Relaxed structures from a DFT study of Ga on Al's site in Al2O3 (R-3c)

They can include metastable forms and reference structures, such as a clean host or a free molecule. Learned potentials proposed many of the starting structures, and made any amorphous part.

A periodic cell (Al75GaO114, charge +1, net moment 1 μB), relaxed in HSE06:
190
Lattice="4.7596 10.9917 -4.3321 7.1393 -9.6178 -4.3321 -11.8989 -1.374 -4.3321" pbc="T T T"
Al -0.002 -0.007 -11.077
Al -0.003 -2.754 -10.58
Al -2.388 1.37 -10.588
Al 2.376 1.359 -10.591
O 1.649 -2.861 -9.75
O 1.452 -0.012 -9.754
O -0.735 1.251 -9.756
O -3.114 2.857 -9.752
O -0.934 4.109 -9.757
O -3.108 -5.388 -9.745
O -0.926 -4.125 -9.743
O -3.11 -2.864 -9.744
O -0.733 -1.269 -9.749
O 4.03 -1.262 -9.75
O -3.302 -0.004 -9.749
O 6.211 0.003 -9.745
O 4.028 1.262 -9.747
O 1.649 2.833 -9.747
O -3.104 5.383 -9.75
Al -4.76 -5.508 -8.917
Al 0.001 -5.498 -8.907
Al -2.383 -1.377 -8.907
Al 2.381 -1.378 -8.91
Al 7.119 -1.376 -8.898
Al -4.76 2.747 -8.905
Al -0.007 2.739 -8.914
Al 4.754 2.747 -8.9
Al -2.375 6.869 -8.906
Al -4.761 -8.257 -8.432
Al -2.382 -4.125 -8.424
Al 2.381 -4.123 -8.426
Al -4.761 0.001 -8.42
Al 0.001 0 -8.43
Al 4.754 0.002 -8.422
Al 9.478 -0.025 -8.384
Al -2.381 4.123 -8.427
Al 2.376 4.088 -8.416
Al -4.756 8.241 -8.427
O -3.839 -9.627 -7.587
O -6.413 -8.371 -7.586
O -1.652 -8.364 -7.585
O -4.041 -6.77 -7.6
O 0.726 -6.759 -7.578
O -6.222 -5.504 -7.586
O -1.464 -5.493 -7.561
O 3.302 -5.495 -7.583
O -4.027 -4.236 -7.567
O 0.727 -4.236 -7.581
O 5.487 -4.233 -7.584
O -6.411 -2.639 -7.58
O -1.652 -2.64 -7.569
O 3.107 -2.636 -7.585
O 7.865 -2.636 -7.579
O -3.834 -1.375 -7.578
O 0.922 -1.372 -7.583
O 5.677 -1.376 -7.582
O 10.44 -1.379 -7.585
O -6.408 -0.113 -7.577
O -1.649 -0.112 -7.58
O 3.106 -0.112 -7.584
O 7.849 -0.114 -7.567
O -4.03 1.486 -7.582
O 0.726 1.487 -7.586
O 5.484 1.487 -7.58
O 10.252 1.458 -7.607
O -6.216 2.745 -7.58
O -1.456 2.75 -7.588
O 3.302 2.744 -7.576
O 8.062 2.741 -7.581
O -4.031 4.01 -7.584
O 0.729 4.016 -7.582
O 5.485 4.011 -7.58
O -6.413 5.6 -7.578
O -1.642 5.612 -7.588
O 3.103 5.622 -7.566
O -3.836 6.868 -7.584
O 0.951 6.918 -7.552
O -6.42 8.125 -7.599
O -1.652 8.134 -7.581
O -4.034 9.724 -7.583
Al -2.391 -6.897 -6.755
Al 0.01 -2.742 -6.76
Al -7.148 -6.884 -6.742
Al 2.384 -6.866 -6.741
Al 4.758 -2.751 -6.743
Al 9.514 -2.757 -6.735
Al -4.769 -2.744 -6.747
Al -7.139 1.372 -6.739
Al -2.381 1.383 -6.745
Al 2.375 1.371 -6.739
Al 7.128 1.377 -6.73
Al -4.757 5.494 -6.739
Al -0.003 5.495 -6.731
Al 4.768 5.497 -6.735
Al -2.388 9.616 -6.737
Al 2.343 -9.602 -6.254
Al -4.801 -5.514 -6.287
Al 0.012 -5.513 -6.265
Al 4.758 -5.499 -6.263
Al -7.138 -1.369 -6.257
Al 2.392 -1.368 -6.265
Al -2.369 -1.349 -6.267
Al -9.519 2.742 -6.256
Al -4.76 2.75 -6.259
Al 4.758 2.747 -6.253
Al 0.001 2.751 -6.263
Al -2.382 6.87 -6.259
Al 7.146 6.869 -6.257
Al 7.134 -1.376 -6.249
Al 2.364 6.862 -6.213
O 3.86 9.577 -5.474
O 4.017 -9.723 -5.404
O 1.642 -8.125 -5.412
O 6.411 -8.148 -5.422
O -0.935 -6.863 -5.405
O 3.836 -6.873 -5.417
O -3.167 -5.704 -5.447
O 1.654 -5.609 -5.416
O 6.407 -5.618 -5.422
O -5.468 -4.011 -5.409
O -0.682 -3.993 -5.396
O 4.036 -4.013 -5.419
O 6.219 -2.753 -5.412
O -8.056 -2.749 -5.417
O -3.294 -2.696 -5.388
O 1.476 -2.747 -5.422
O -10.245 -1.489 -5.421
O -5.485 -1.484 -5.413
O -0.726 -1.49 -5.398
O 4.035 -1.487 -5.417
O -7.867 0.112 -5.415
O -3.107 0.121 -5.414
O 1.653 0.114 -5.423
O 6.409 0.111 -5.409
O -10.444 1.366 -5.421
O -5.684 1.378 -5.414
O -0.924 1.379 -5.422
O 3.837 1.373 -5.414
O -7.871 2.636 -5.411
O -3.108 2.641 -5.418
O 1.651 2.637 -5.419
O 6.409 2.635 -5.414
O -5.489 4.234 -5.415
O -0.729 4.236 -5.418
O 4.028 4.235 -5.416
O -3.303 5.497 -5.419
O 1.451 5.493 -5.407
O 6.215 5.497 -5.416
O -0.728 6.758 -5.42
O 4.027 6.754 -5.407
O 1.642 8.373 -5.395
O 6.415 8.352 -5.417
Ga -2.415 -4.208 -4.701
Al 4.76 -8.24 -4.57
Al 2.398 -4.133 -4.576
Al -9.519 -0.003 -4.575
Al -4.761 0.012 -4.578
Al 0.003 0.017 -4.589
Al 4.76 0 -4.572
Al -2.379 4.127 -4.578
Al 2.378 4.116 -4.568
Al 4.783 8.211 -4.553
Al 2.377 -6.876 -4.09
Al -4.771 -2.73 -4.085
Al 0.086 -2.722 -4.119
Al 4.762 -2.748 -4.097
Al -7.142 1.373 -4.094
Al -2.383 1.389 -4.1
Al 2.388 1.375 -4.096
Al -0.003 5.494 -4.085
Al 4.758 5.481 -4.086
O 3.107 -5.388 -3.252
O 3.113 -2.863 -3.252
O 0.757 -1.24 -3.264
O 3.308 0.002 -3.25
O 0.731 1.271 -3.26
O -1.652 2.865 -3.254
O 0.927 -4.115 -3.248
O -4.039 -1.249 -3.245
O -6.222 0.001 -3.247
O -1.459 0.023 -3.245
O -4.034 1.264 -3.247
O 3.11 2.86 -3.249
O 0.923 4.123 -3.249
O 3.107 5.381 -3.247
O -1.519 -2.719 -3.053
Al 2.399 -1.374 -2.407
Al -2.445 -1.264 -2.369
Al -0.002 2.755 -2.413
Al 0.032 0.024 -1.965

A periodic cell (Al75GaO114, charge -2), relaxed in HSE06:
190
Lattice="4.7596 10.9917 -4.3321 7.1393 -9.6178 -4.3321 -11.8989 -1.374 -4.3321" pbc="T T T"
Al -0.006 -0.009 -11.072
Al 0 -2.752 -10.587
Al 2.392 1.315 -10.591
Al -2.378 1.372 -10.592
O 1.66 -2.862 -9.76
O -3.3 0.009 -9.762
O 1.454 -0.04 -9.756
O -3.129 2.847 -9.754
O -0.979 4.087 -9.758
O -3.105 -5.384 -9.735
O -0.924 -4.119 -9.735
O -3.109 -2.863 -9.735
O -0.736 -1.267 -9.742
O 4.031 -1.263 -9.749
O 6.222 -0.007 -9.743
O 4.046 1.244 -9.749
O -0.729 1.252 -9.748
O 1.668 2.701 -9.734
O -3.116 5.386 -9.743
Al -4.754 -5.509 -8.902
Al 0.009 -5.485 -8.901
Al -2.393 -1.372 -8.901
Al 2.385 -1.387 -8.905
Al 7.156 -1.384 -8.912
Al 0.026 2.748 -8.92
Al 4.751 2.747 -8.902
Al -4.766 2.752 -8.904
Al -2.376 6.877 -8.902
Al -4.771 -8.261 -8.442
Al -2.379 -4.122 -8.367
Al 2.401 -4.124 -8.442
Al -4.768 0.018 -8.442
Al 0.002 -0.006 -8.425
Al 4.773 -0.004 -8.43
Al 9.52 -0.011 -8.423
Al -2.38 4.117 -8.428
Al 2.376 4.157 -8.394
Al -4.769 8.235 -8.43
O -3.846 -9.643 -7.603
O -6.416 -8.366 -7.586
O -1.656 -8.375 -7.588
O -4.053 -6.789 -7.644
O 0.742 -6.764 -7.581
O -6.228 -5.504 -7.581
O -1.453 -5.515 -7.559
O 3.315 -5.496 -7.586
O -4.049 -4.227 -7.559
O 0.768 -4.237 -7.644
O 5.494 -4.238 -7.574
O -6.424 -2.622 -7.588
O -1.636 -2.623 -7.559
O 3.135 -2.631 -7.603
O 7.87 -2.635 -7.563
O 0.942 -1.369 -7.588
O 5.69 -1.371 -7.575
O 10.442 -1.376 -7.563
O -3.853 -1.339 -7.644
O -6.427 -0.091 -7.603
O -1.652 -0.098 -7.581
O 3.119 -0.104 -7.583
O 7.872 -0.111 -7.574
O -4.037 1.496 -7.586
O 0.722 1.467 -7.569
O 5.493 1.483 -7.583
O 10.242 1.484 -7.574
O -1.464 2.743 -7.585
O 3.309 2.739 -7.577
O 8.061 2.748 -7.588
O -6.215 2.754 -7.574
O -4.03 4.011 -7.588
O 0.713 3.977 -7.551
O 5.501 4.004 -7.574
O -6.411 5.604 -7.574
O -1.662 5.599 -7.574
O -3.841 6.868 -7.583
O -6.411 8.124 -7.575
O -1.662 8.131 -7.577
O -4.029 9.717 -7.583
O 3.131 5.505 -7.46
O 0.823 6.902 -7.46
Al -7.154 -6.883 -6.739
Al -2.425 -6.935 -6.722
Al 2.399 -6.877 -6.739
Al 0.079 -2.755 -6.722
Al -4.793 -2.676 -6.722
Al 4.771 -2.749 -6.74
Al 9.519 -2.748 -6.715
Al -7.144 1.384 -6.74
Al -2.383 1.393 -6.739
Al 2.377 1.385 -6.744
Al 7.142 1.375 -6.746
Al -4.76 5.493 -6.746
Al -0.003 5.496 -6.721
Al 4.761 5.493 -6.721
Al -2.369 9.615 -6.744
Al 2.38 6.87 -6.404
Al 2.38 -9.618 -6.261
Al -4.806 -5.517 -6.258
Al 0.041 -5.525 -6.258
Al 4.76 -5.494 -6.259
Al -7.196 -1.354 -6.259
Al 7.143 -1.372 -6.255
Al -2.375 -1.324 -6.258
Al 2.425 -1.335 -6.259
Al -9.522 2.75 -6.255
Al -4.761 2.747 -6.259
Al 0 2.748 -6.261
Al 4.758 2.751 -6.257
Al -2.376 6.87 -6.257
Al 7.139 6.87 -6.261
O 4.029 -9.721 -5.408
O 1.653 -8.14 -5.411
O 6.409 -8.132 -5.419
O -0.923 -6.879 -5.411
O 3.858 -6.882 -5.421
O -3.314 -5.992 -5.431
O 1.71 -5.64 -5.425
O 6.402 -5.611 -5.43
O -5.496 -4.005 -5.411
O -0.292 -3.996 -5.431
O 4.04 -4.006 -5.416
O -8.085 -2.752 -5.417
O 6.226 -2.752 -5.41
O 1.587 -2.653 -5.402
O -3.532 -2.378 -5.431
O -10.249 -1.485 -5.417
O -0.72 -1.482 -5.411
O 4.068 -1.469 -5.424
O -5.634 -1.421 -5.402
O -7.901 0.135 -5.424
O 1.659 0.134 -5.417
O 6.409 0.121 -5.428
O -3.11 0.179 -5.425
O -10.448 1.367 -5.428
O -5.69 1.38 -5.416
O -0.916 1.379 -5.411
O 3.839 1.375 -5.417
O -7.868 2.645 -5.41
O 1.655 2.644 -5.411
O 6.412 2.638 -5.419
O -3.108 2.66 -5.421
O -5.481 4.228 -5.43
O -0.735 4.228 -5.408
O 4.057 4.206 -5.365
O -3.301 5.494 -5.419
O 1.445 5.499 -5.395
O 6.225 5.493 -5.408
O -0.765 6.75 -5.366
O 4.035 6.745 -5.395
O 1.661 8.365 -5.395
O 6.402 8.355 -5.411
O 3.848 9.654 -5.365
Ga -2.38 -4.122 -5.097
Al 4.759 -8.252 -4.572
Al 2.367 -4.1 -4.588
Al -9.533 0.002 -4.573
Al -4.772 -0.022 -4.588
Al 0.005 -0.007 -4.57
Al 4.769 0.011 -4.573
Al -2.372 4.125 -4.572
Al 2.381 4.142 -4.58
Al 4.742 8.235 -4.58
Al 2.385 -6.868 -4.096
Al -4.727 -2.762 -4.062
Al -0.028 -2.769 -4.062
Al 4.764 -2.744 -4.093
Al -7.145 1.376 -4.093
Al -2.383 1.377 -4.096
Al 2.377 1.387 -4.097
Al 0.009 5.502 -4.091
Al 4.75 5.501 -4.091
O 3.117 -5.388 -3.253
O 3.291 0.005 -3.251
O -4.031 1.271 -3.253
O 0.729 1.267 -3.251
O -1.65 2.859 -3.256
O 0.959 -4.12 -3.219
O 3.129 -2.857 -3.236
O 0.734 -1.252 -3.245
O -4.051 -1.232 -3.219
O -6.229 0.016 -3.236
O -1.459 0.014 -3.242
O 3.102 2.865 -3.243
O 0.92 4.124 -3.242
O 3.107 5.385 -3.231
O -1.573 -2.789 -3.127
Al -2.378 -1.371 -2.389
Al 2.372 -1.382 -2.412
Al -0.002 2.75 -2.414
Al -0.001 -0.003 -1.925

A periodic cell (Al75GaO114), relaxed in HSE06:
190
Lattice="4.7596 10.9917 -4.3321 7.1393 -9.6178 -4.3321 -11.8989 -1.374 -4.3321" pbc="T T T"
Al -0.001 -0.001 -11.073
Al 0.001 -2.748 -10.59
Al -2.38 1.373 -10.592
Al 2.38 1.368 -10.59
O -3.302 0.001 -9.751
O -0.929 4.117 -9.751
O -3.107 -5.384 -9.747
O -0.923 -4.121 -9.747
O -3.108 -2.861 -9.747
O 1.653 -2.86 -9.749
O -0.729 -1.263 -9.747
O 4.03 -1.262 -9.747
O 1.457 -0.004 -9.748
O 6.217 -0.001 -9.748
O -0.729 1.26 -9.748
O 4.032 1.261 -9.748
O 1.652 2.845 -9.746
O -3.111 2.858 -9.75
O -3.109 5.384 -9.749
Al -4.758 -5.499 -8.91
Al 0.003 -5.494 -8.91
Al -2.382 -1.374 -8.91
Al 2.381 -1.376 -8.906
Al 7.141 -1.375 -8.906
Al -4.76 2.748 -8.906
Al -0.001 2.746 -8.907
Al 4.761 2.747 -8.905
Al -2.381 6.869 -8.905
Al -4.761 -8.247 -8.428
Al -2.379 -4.122 -8.424
Al 2.384 -4.123 -8.428
Al -4.761 0.003 -8.428
Al 0.001 0 -8.426
Al 4.761 -0.001 -8.424
Al 9.52 -0.002 -8.422
Al -2.381 4.122 -8.425
Al 2.38 4.107 -8.418
Al -4.76 8.243 -8.423
O -3.838 -9.62 -7.583
O -6.412 -8.358 -7.583
O -1.651 -8.358 -7.583
O -4.035 -6.763 -7.591
O 0.732 -6.76 -7.583
O -6.219 -5.498 -7.583
O -1.457 -5.496 -7.577
O 3.305 -5.497 -7.583
O -4.03 -4.234 -7.577
O 0.736 -4.236 -7.591
O 5.489 -4.235 -7.581
O -6.412 -2.635 -7.583
O -1.651 -2.637 -7.577
O 3.111 -2.636 -7.583
O 7.868 -2.636 -7.579
O -3.838 -1.367 -7.591
O 0.925 -1.373 -7.583
O 5.683 -1.374 -7.581
O 10.443 -1.374 -7.579
O -6.411 -0.11 -7.583
O -1.651 -0.109 -7.583
O 3.11 -0.113 -7.581
O 7.869 -0.112 -7.581
O -4.031 1.488 -7.583
O 0.728 1.484 -7.581
O 5.49 1.484 -7.582
O 10.247 1.486 -7.581
O -6.216 2.749 -7.581
O -1.458 2.748 -7.584
O 3.305 2.74 -7.58
O 8.062 2.747 -7.584
O -4.031 4.01 -7.584
O 0.726 4.007 -7.581
O 5.491 4.007 -7.581
O -6.41 5.607 -7.581
O -1.654 5.607 -7.581
O 3.11 5.577 -7.552
O -3.838 6.869 -7.582
O 0.896 6.884 -7.552
O -6.41 8.131 -7.581
O -1.658 8.134 -7.58
O -4.032 9.729 -7.581
Al -7.144 -6.875 -6.74
Al -2.384 -6.88 -6.745
Al 2.387 -6.872 -6.74
Al -4.765 -2.739 -6.745
Al 0.012 -2.747 -6.745
Al 4.761 -2.749 -6.741
Al 9.52 -2.748 -6.74
Al -7.139 1.375 -6.741
Al -2.381 1.381 -6.74
Al 2.379 1.371 -6.738
Al 7.14 1.374 -6.741
Al -4.759 5.495 -6.741
Al -0.005 5.493 -6.733
Al 4.765 5.492 -6.733
Al -2.381 9.62 -6.738
Al 2.379 -9.619 -6.259
Al -4.779 -5.501 -6.269
Al 0.015 -5.511 -6.269
Al 4.761 -5.496 -6.26
Al -7.144 -1.371 -6.258
Al -2.374 -1.354 -6.269
Al 2.386 -1.372 -6.258
Al 7.139 -1.374 -6.258
Al -9.519 2.747 -6.258
Al -4.759 2.748 -6.26
Al 0.002 2.747 -6.259
Al 4.76 2.746 -6.257
Al -2.381 6.87 -6.257
Al 2.38 6.87 -6.264
Al 7.14 6.871 -6.259
O 4.031 -9.729 -5.416
O 1.652 -8.133 -5.417
O 6.411 -8.132 -5.416
O -0.923 -6.869 -5.414
O 3.84 -6.872 -5.418
O -3.138 -5.663 -5.433
O 1.659 -5.612 -5.419
O 6.41 -5.609 -5.419
O -5.486 -4.009 -5.414
O -0.665 -4.009 -5.433
O 4.033 -4.01 -5.416
O -8.062 -2.748 -5.416
O -3.334 -2.694 -5.433
O 1.47 -2.741 -5.414
O 6.219 -2.749 -5.414
O -10.246 -1.486 -5.415
O -5.501 -1.479 -5.414
O -0.728 -1.488 -5.414
O 4.035 -1.485 -5.416
O -7.87 0.114 -5.416
O -3.109 0.12 -5.419
O 1.652 0.113 -5.416
O 6.411 0.112 -5.417
O -10.442 1.373 -5.417
O -5.682 1.375 -5.416
O -0.922 1.374 -5.417
O 3.837 1.372 -5.415
O -7.868 2.637 -5.414
O -3.108 2.639 -5.418
O 1.652 2.636 -5.416
O 6.412 2.636 -5.416
O -5.487 4.233 -5.419
O -0.729 4.232 -5.416
O 4.036 4.228 -5.408
O -3.302 5.495 -5.416
O 1.455 5.496 -5.41
O 6.219 5.496 -5.416
O -0.735 6.756 -5.408
O 4.032 6.755 -5.41
O 1.654 8.358 -5.41
O 6.411 8.356 -5.416
O 3.84 9.624 -5.408
Al 4.76 -8.245 -4.574
Ga -2.379 -4.122 -4.632
Al 2.383 -4.123 -4.575
Al -9.52 0 -4.573
Al -4.76 0.002 -4.575
Al 0.001 0.001 -4.573
Al 4.761 0.001 -4.573
Al -2.378 4.122 -4.574
Al 2.381 4.123 -4.574
Al 4.759 8.243 -4.574
Al 2.381 -6.871 -4.093
Al -4.772 -2.74 -4.086
Al 0.014 -2.741 -4.086
Al 4.759 -2.747 -4.094
Al -7.139 1.373 -4.094
Al -2.378 1.375 -4.093
Al 2.381 1.375 -4.091
Al 0.002 5.496 -4.09
Al 4.759 5.496 -4.09
O 3.109 -5.385 -3.252
O -4.03 1.262 -3.252
O 0.73 1.263 -3.25
O -1.65 2.86 -3.251
O 0.927 -4.124 -3.249
O 3.111 -2.86 -3.249
O -1.624 -2.844 -3.22
O -4.031 -1.258 -3.249
O 0.735 -1.257 -3.248
O -6.217 0.001 -3.249
O -1.456 0.003 -3.249
O 3.303 0.001 -3.249
O 3.108 2.86 -3.248
O 0.923 4.122 -3.249
O 3.109 5.383 -3.247
Al -2.378 -1.368 -2.401
Al 2.383 -1.374 -2.406
Al 0.001 2.748 -2.409
Al 0.002 0.001 -1.925

A periodic cell (Al75GaO114, charge -1, net moment 1 μB), relaxed in HSE06:
190
Lattice="4.7596 10.9917 -4.3321 7.1393 -9.6178 -4.3321 -11.8989 -1.374 -4.3321" pbc="T T T"
Al -0.004 -0.006 -11.072
Al 0.001 -2.75 -10.589
Al 2.383 1.345 -10.588
Al -2.379 1.372 -10.592
O 1.657 -2.86 -9.754
O -3.301 0.005 -9.757
O -3.119 2.853 -9.752
O -0.952 4.1 -9.754
O -3.105 -5.384 -9.74
O -0.923 -4.12 -9.74
O -3.109 -2.863 -9.74
O -0.733 -1.267 -9.742
O 4.03 -1.262 -9.746
O 1.455 -0.02 -9.75
O 6.219 -0.004 -9.745
O -0.73 1.255 -9.748
O 4.038 1.253 -9.748
O 1.658 2.777 -9.738
O -3.112 5.384 -9.746
Al -4.755 -5.506 -8.906
Al 0.007 -5.488 -8.906
Al -2.39 -1.373 -8.906
Al 2.383 -1.381 -8.904
Al 7.15 -1.38 -8.909
Al 0.008 2.743 -8.91
Al 4.757 2.747 -8.903
Al -4.763 2.751 -8.905
Al -2.379 6.872 -8.903
Al -4.767 -8.256 -8.436
Al -2.379 -4.122 -8.4
Al 2.394 -4.123 -8.436
Al -4.765 0.012 -8.436
Al 0.001 -0.005 -8.425
Al 4.766 -0.003 -8.425
Al 9.521 -0.007 -8.423
Al -2.38 4.12 -8.427
Al 2.377 4.125 -8.406
Al -4.765 8.24 -8.425
O -3.842 -9.631 -7.591
O -6.415 -8.363 -7.585
O -1.654 -8.365 -7.585
O -4.047 -6.779 -7.621
O 0.738 -6.762 -7.582
O -6.224 -5.502 -7.582
O -1.456 -5.501 -7.563
O 3.311 -5.497 -7.585
O -4.034 -4.232 -7.563
O 0.756 -4.238 -7.621
O 5.492 -4.237 -7.577
O -6.417 -2.629 -7.585
O -1.647 -2.634 -7.562
O 3.123 -2.635 -7.591
O 7.869 -2.635 -7.57
O 0.933 -1.373 -7.585
O 5.686 -1.372 -7.576
O 10.443 -1.375 -7.57
O -3.847 -1.35 -7.621
O -6.419 -0.101 -7.591
O -1.652 -0.103 -7.582
O 3.114 -0.111 -7.58
O 7.87 -0.112 -7.577
O -4.034 1.493 -7.585
O 0.725 1.474 -7.574
O 5.492 1.483 -7.582
O 10.244 1.484 -7.577
O -1.462 2.745 -7.585
O 3.307 2.735 -7.578
O 8.061 2.747 -7.586
O -6.215 2.752 -7.577
O -4.03 4.011 -7.586
O 0.717 3.992 -7.568
O 5.497 4.004 -7.577
O -6.411 5.606 -7.577
O -1.66 5.603 -7.577
O -3.84 6.869 -7.582
O -6.41 8.128 -7.576
O -1.664 8.134 -7.578
O -4.032 9.724 -7.58
O 3.12 5.528 -7.495
O 0.849 6.9 -7.495
Al -7.15 -6.88 -6.739
Al -2.405 -6.905 -6.736
Al 2.395 -6.874 -6.739
Al 0.043 -2.753 -6.736
Al -4.776 -2.709 -6.736
Al 4.767 -2.749 -6.74
Al 9.52 -2.748 -6.729
Al -7.141 1.38 -6.74
Al -2.383 1.388 -6.739
Al 2.379 1.375 -6.739
Al 7.141 1.374 -6.744
Al -4.76 5.494 -6.744
Al -0.005 5.497 -6.726
Al 4.762 5.49 -6.726
Al -2.377 9.618 -6.739
Al 2.381 -9.62 -6.259
Al -4.797 -5.512 -6.267
Al 0.033 -5.521 -6.267
Al 4.762 -5.495 -6.26
Al -7.165 -1.362 -6.255
Al 2.404 -1.357 -6.255
Al 7.141 -1.373 -6.257
Al -2.374 -1.334 -6.267
Al -9.52 2.748 -6.257
Al -4.76 2.749 -6.26
Al 0.002 2.749 -6.259
Al 4.759 2.747 -6.256
Al -2.379 6.871 -6.256
Al 2.38 6.87 -6.338
Al 7.138 6.87 -6.259
O 4.03 -9.725 -5.412
O 1.653 -8.136 -5.414
O 6.41 -8.132 -5.417
O -0.92 -6.875 -5.413
O 3.849 -6.877 -5.42
O -3.223 -5.831 -5.444
O 1.685 -5.623 -5.422
O 6.406 -5.61 -5.425
O -5.492 -4.009 -5.413
O -0.477 -3.998 -5.444
O 4.038 -4.008 -5.416
O 6.224 -2.75 -5.41
O -8.072 -2.749 -5.415
O 1.526 -2.702 -5.406
O -3.438 -2.537 -5.444
O -10.246 -1.485 -5.414
O -5.562 -1.45 -5.406
O -0.725 -1.483 -5.413
O 4.051 -1.479 -5.418
O -7.883 0.124 -5.418
O -3.112 0.148 -5.422
O 1.656 0.122 -5.415
O 6.409 0.116 -5.422
O -10.444 1.369 -5.422
O -5.687 1.379 -5.416
O -0.92 1.377 -5.414
O 3.838 1.372 -5.414
O -7.869 2.642 -5.41
O -3.108 2.649 -5.42
O 1.654 2.639 -5.413
O 6.412 2.636 -5.417
O -5.483 4.23 -5.425
O -0.732 4.23 -5.412
O 4.049 4.214 -5.382
O -3.302 5.494 -5.417
O 1.449 5.499 -5.401
O 6.223 5.494 -5.412
O 4.033 6.749 -5.401
O -0.753 6.753 -5.382
O 1.659 8.361 -5.401
O 6.407 8.356 -5.413
O 3.846 9.642 -5.382
Ga -2.379 -4.122 -4.831
Al 4.759 -8.249 -4.573
Al 2.381 -4.113 -4.578
Al -9.526 0.001 -4.572
Al -4.767 -0.004 -4.578
Al 0.003 -0.002 -4.571
Al 4.765 0.005 -4.572
Al -2.375 4.123 -4.573
Al 2.381 4.133 -4.577
Al 4.75 8.238 -4.577
Al 2.382 -6.87 -4.095
Al 0 -2.753 -4.074
Al -4.755 -2.747 -4.074
Al 4.763 -2.745 -4.093
Al -7.143 1.375 -4.093
Al -2.38 1.376 -4.095
Al 2.38 1.381 -4.093
Al 0.006 5.5 -4.091
Al 4.754 5.498 -4.091
O 3.114 -5.387 -3.253
O -4.03 1.267 -3.253
O 0.73 1.266 -3.25
O -1.65 2.859 -3.254
O 0.944 -4.124 -3.236
O 3.121 -2.859 -3.242
O -1.587 -2.811 -3.163
O 0.738 -1.252 -3.246
O -4.039 -1.243 -3.236
O -6.224 0.009 -3.242
O -1.456 0.01 -3.245
O 3.299 0.003 -3.248
O 3.106 2.862 -3.244
O 0.922 4.123 -3.245
O 3.108 5.383 -3.238
Al -2.375 -1.37 -2.394
Al 2.38 -1.377 -2.407
Al 0 2.749 -2.412
Al 0.002 -0.001 -1.924
